Relaxed surfaces of IrAl4F15 (R-3c)

Miller indices refer to the conventional cell with roughly a = 4.8 Å, c = 64.3 Å. A slab's termination, or an adsorbate's site, needn't be the most stable one. Unless it was free, the lattice is the bulk crystal's, which may come from another functional.

A (11-20) slab (24 Al, 90 F and 6 Ir atoms), relaxed in r2SCAN with the first 65 atoms held:
120
Lattice="8.3859 0 0 2.7953 21.4848 0 0 0 21.1176" pbc="T T F"
F 8.966 4.651 5.545
F 5.01 6.091 5.545
F 7.741 14.734 5.518
F 9.031 17.493 5.518
F 7.836 1.821 5.576
F 6.14 8.921 5.576
F 3.35 13.008 5.581
F 5.036 19.219 5.581
F 2.783 1.114 5.982
F 2.807 9.628 5.982
F 5.521 1.325 6.298
F 8.455 9.417 6.298
F 2.795 5.371 6.501
F 5.536 14.061 6.492
F 2.85 18.166 6.492
Ir 4.069 0.062 6.914
Al 6.992 2.227 6.927
Al 1.382 4.326 6.944
Al 4.208 6.416 6.944
Al 6.985 8.515 6.927
Ir 1.521 10.681 6.914
Al 4.222 12.939 6.983
Al 7.001 15.048 6.951
Al 9.77 17.179 6.951
Al 4.163 19.288 6.983
F 8.372 3.269 7.539
F 5.604 7.473 7.539
F 8.386 16.114 7.503
F 5.455 11.815 7.6
F 2.931 20.412 7.6
F 2.971 11.83 7.715
F 5.415 20.397 7.715
F 5.867 3.297 7.849
F 8.109 7.445 7.849
F 8.5 11.949 7.845
F 8.272 20.278 7.845
F 2.524 3.297 7.858
F 3.067 7.445 7.858
F 2.499 16.114 7.866
F 5.887 16.114 7.866
F 1.101 5.371 8.331
F 4.489 5.371 8.331
F 3.921 14.04 8.339
F 7.265 14.04 8.348
F 4.465 18.188 8.339
F 9.507 18.188 8.348
F 7.102 1.207 8.352
F 6.874 9.536 8.352
F 4.006 1.207 8.478
F 1.584 9.536 8.478
F 1.47 1.207 8.676
F 4.12 9.536 8.676
F 6.988 5.371 8.844
F 9.778 14.04 8.818
F 6.993 18.188 8.818
Ir 0 0 9.309
Al 2.795 2.26 9.309
Al 5.591 4.329 9.309
Al 8.386 6.414 9.309
Al 2.795 8.483 9.309
Ir 5.591 10.742 9.309
Al 8.386 13.002 9.309
Al 2.795 15.071 9.309
Al 5.591 17.156 9.309
Al 8.386 19.225 9.309
F 4.193 16.114 9.736
F 4.185 3.301 9.776
F 1.405 7.442 9.776
F 7.057 11.959 9.928
F 9.715 20.268 9.928
F 9.657 11.904 10.068
F 7.115 20.323 10.068
F 1.647 3.257 10.241
F 3.943 7.485 10.241
F 6.68 3.286 10.281
F 7.296 7.457 10.281
F 4.279 11.878 10.288
F 6.684 16.126 10.256
F 10.088 16.101 10.256
F 4.106 20.349 10.288
F 2.977 1.203 10.741
F 2.613 9.539 10.741
F 5.287 5.297 10.833
F 8.689 5.446 10.833
F 8.134 13.984 10.803
F 3.109 14.11 10.829
F 5.277 18.117 10.829
F 8.638 18.244 10.803
F 5.784 1.064 10.915
F 8.192 9.678 10.915
F 8.258 1.078 11.014
F 5.718 9.664 11.014
F 5.601 13.981 11.035
F 2.785 18.246 11.035
F 2.795 5.371 11.05
Al 7.021 2.195 11.637
Al 1.42 4.303 11.634
Al 4.17 6.439 11.634
Al 6.955 8.547 11.637
Al 6.971 15.062 11.64
Al 9.8 17.166 11.64
Ir 9.644 10.836 11.695
Al 4.202 12.964 11.679
Al 4.184 19.263 11.679
Ir 7.128 21.392 11.695
F 8.334 3.331 12.104
F 5.643 7.411 12.104
F 8.386 16.114 12.07
F 2.715 12.096 12.308
F 5.67 20.131 12.308
F 8.393 11.871 12.681
F 8.379 20.356 12.681
F 2.205 3.954 13.035
F 3.385 6.788 13.035
F 5.055 12.564 13.026
F 6.154 15.403 13.024
F 2.232 16.824 13.024
F 3.331 19.664 13.026
F 6.175 2.25 13.053
F 7.801 8.493 13.053

A (11-20) slab with CO added as an adsorbate (24 Al, 1 C, 90 F, 6 Ir and 1 O atoms), relaxed in r2SCAN with the first 65 atoms held:
122
Lattice="8.3859 0 0 2.7953 21.4848 0 0 0 21.1176" pbc="T T F"
F 8.966 4.651 5.545
F 5.01 6.091 5.545
F 7.741 14.734 5.518
F 9.031 17.493 5.518
F 7.836 1.821 5.576
F 6.14 8.921 5.576
F 3.35 13.008 5.581
F 5.036 19.219 5.581
F 2.783 1.114 5.982
F 2.807 9.628 5.982
F 5.521 1.325 6.298
F 8.455 9.417 6.298
F 2.795 5.371 6.501
F 5.536 14.061 6.492
F 2.85 18.166 6.492
Ir 4.069 0.062 6.914
Al 6.992 2.227 6.927
Al 1.382 4.326 6.944
Al 4.208 6.416 6.944
Al 6.985 8.515 6.927
Ir 1.521 10.681 6.914
Al 4.222 12.939 6.983
Al 7.001 15.048 6.951
Al 9.77 17.179 6.951
Al 4.163 19.288 6.983
F 8.372 3.269 7.539
F 5.604 7.473 7.539
F 8.386 16.114 7.503
F 5.455 11.815 7.6
F 2.931 20.412 7.6
F 2.971 11.83 7.715
F 5.415 20.397 7.715
F 5.867 3.297 7.849
F 8.109 7.445 7.849
F 8.5 11.949 7.845
F 8.272 20.278 7.845
F 2.524 3.297 7.858
F 3.067 7.445 7.858
F 2.499 16.114 7.866
F 5.887 16.114 7.866
F 1.101 5.371 8.331
F 4.489 5.371 8.331
F 3.921 14.04 8.339
F 7.265 14.04 8.348
F 4.465 18.188 8.339
F 9.507 18.188 8.348
F 7.102 1.207 8.352
F 6.874 9.536 8.352
F 4.006 1.207 8.478
F 1.584 9.536 8.478
F 1.47 1.207 8.676
F 4.12 9.536 8.676
F 6.988 5.371 8.844
F 9.778 14.04 8.818
F 6.993 18.188 8.818
Ir 0 0 9.309
Al 2.795 2.26 9.309
Al 5.591 4.329 9.309
Al 8.386 6.414 9.309
Al 2.795 8.483 9.309
Ir 5.591 10.742 9.309
Al 8.386 13.002 9.309
Al 2.795 15.071 9.309
Al 5.591 17.156 9.309
Al 8.386 19.225 9.309
F 4.192 16.111 9.735
F 4.186 3.298 9.783
F 1.405 7.444 9.775
F 7.057 11.956 9.928
F 9.748 20.25 9.929
F 9.658 11.903 10.067
F 7.22 20.295 10.137
F 1.639 3.275 10.198
F 3.95 7.495 10.247
F 6.675 3.28 10.292
F 7.296 7.454 10.285
F 4.271 11.871 10.28
F 6.68 16.122 10.262
F 10.086 16.074 10.271
F 4.108 20.34 10.271
F 2.612 9.539 10.742
F 2.94 1.22 10.762
F 5.294 5.298 10.833
F 8.704 5.45 10.833
F 8.131 13.978 10.804
F 3.115 14.101 10.827
F 5.267 18.11 10.832
F 8.653 18.202 10.784
F 8.193 9.681 10.915
F 8.225 1.081 11.018
F 2.799 5.396 11.027
F 5.72 9.665 11.015
F 5.6 13.97 11.03
F 2.787 18.21 11.025
F 5.725 1.103 11.068
Al 1.459 4.301 11.605
Al 4.183 6.443 11.634
Al 6.959 8.552 11.637
Al 6.965 15.053 11.641
Al 9.787 17.147 11.644
Al 7.042 2.23 11.671
Ir 9.645 10.838 11.696
Al 4.205 12.953 11.674
Al 4.147 19.247 11.653
Ir 7.039 21.46 11.832
F 8.385 3.349 12.094
F 5.643 7.42 12.111
F 8.38 16.092 12.087
F 2.716 12.096 12.313
F 5.631 20.108 12.307
F 8.304 20.261 12.606
F 8.395 11.871 12.687
F 2.332 3.827 12.922
F 5.075 12.517 13
F 6.139 15.382 13.025
F 2.209 16.854 13.046
F 3.274 19.712 12.969
F 6.289 2.387 13.13
F 3.403 6.733 13.051
F 7.807 8.488 13.052
C 4.001 0.918 13.376
O 3.804 1.441 14.363
